Relaxed crystal structures

Rb2LaIO6 (R-3m), relaxed in r2SCAN:
{"group": "R-3m", "cell": {"a": 6.35, "c": 30.635}, "sites": [["Rb", "6c", 0, 0, 0.1335], ["Rb", "6c", 0, 0, 0.2628], ["La", "6c", 0, 0, 0.3978], ["I", "3a", 0, 0, 0], ["I", "3b", 0, 0, 0.5], ["O", "18h", 0.1376, 0.8624, 0.4628], ["O", "18h", 0.1398, 0.8602, 0.0355]]}
